Relaxed crystal structures

NaInTe (Cmcm), relaxed in r2SCAN+rVV10:
{"group": "Cmcm", "cell": {"a": 4.195, "b": 17.653, "c": 5.079}, "sites": [["Na", "4c", 0, 0.1717, 0.25], ["In", "4c", 0, 0.966, 0.25], ["Te", "4c", 0, 0.3512, 0.25]]}

CsNaSe (P63/mmc), relaxed in r2SCAN+rVV10:
{"group": "P6_3/mmc", "cell": {"a": 4.935, "c": 9.892}, "sites": [["Cs", "2a", 0, 0, 0], ["Na", "2c", "1/3", "2/3", 0.25], ["Se", "2d", "1/3", "2/3", 0.75]]}

NaCuTe (P-6m2), relaxed in r2SCAN+rVV10:
{"group": "P-6m2", "cell": {"a": 4.347, "c": 4.442}, "sites": [["Na", "1a", 0, 0, 0], ["Cu", "1d", "1/3", "2/3", 0.5], ["Te", "1f", "2/3", "1/3", 0.5]]}

NaAuTe (Pnma), relaxed in r2SCAN+rVV10:
{"group": "Pbnm", "cell": {"a": 6.285, "b": 7.595, "c": 6.893}, "sites": [["Na", "4c", 0.9145, 0.6551, 0.25], ["Au", "4a", 0, 0, 0], ["Te", "4c", 0.0867, 0.2481, 0.25]]}

NaAuSe (Pnma), relaxed in r2SCAN+rVV10:
{"group": "Pbnm", "cell": {"a": 5.733, "b": 7.376, "c": 6.777}, "sites": [["Na", "4c", 0.9641, 0.6434, 0.25], ["Au", "4a", 0, 0, 0], ["Se", "4c", 0.0392, 0.2355, 0.25]]}

NaAuS (Cmcm), relaxed in r2SCAN+rVV10:
{"group": "Cmcm", "cell": {"a": 5.474, "b": 6.958, "c": 7.036}, "sites": [["Na", "4c", 0, 0.626, 0.25], ["Au", "4a", 0, 0, 0], ["S", "4c", 0, 0.2156, 0.25]]}

NaAgSe (Cmcm), relaxed in r2SCAN+rVV10:
{"group": "Cmcm", "cell": {"a": 5.769, "b": 7.658, "c": 6.04}, "sites": [["Na", "4c", 0, 0.3525, 0.25], ["Ag", "4a", 0, 0, 0], ["Se", "4c", 0, 0.7363, 0.25]]}

NaHgSb (Pnma), relaxed in r2SCAN+rVV10:
{"group": "Pbnm", "cell": {"a": 6.067, "b": 7.974, "c": 7.37}, "sites": [["Na", "4c", 0.9539, 0.6426, 0.25], ["Hg", "4a", 0, 0, 0], ["Sb", "4c", 0.0495, 0.2479, 0.25]]}

NaHgAs (Pbcm), relaxed in r2SCAN+rVV10:
{"group": "Pbcm", "cell": {"a": 5.722, "b": 7.544, "c": 7.143}, "sites": [["Na", "4d", 0.1985, 0.1193, 0.25], ["Hg", "4c", 0.7109, 0.25, 0], ["As", "4d", 0.2999, 0.512, 0.25]]}
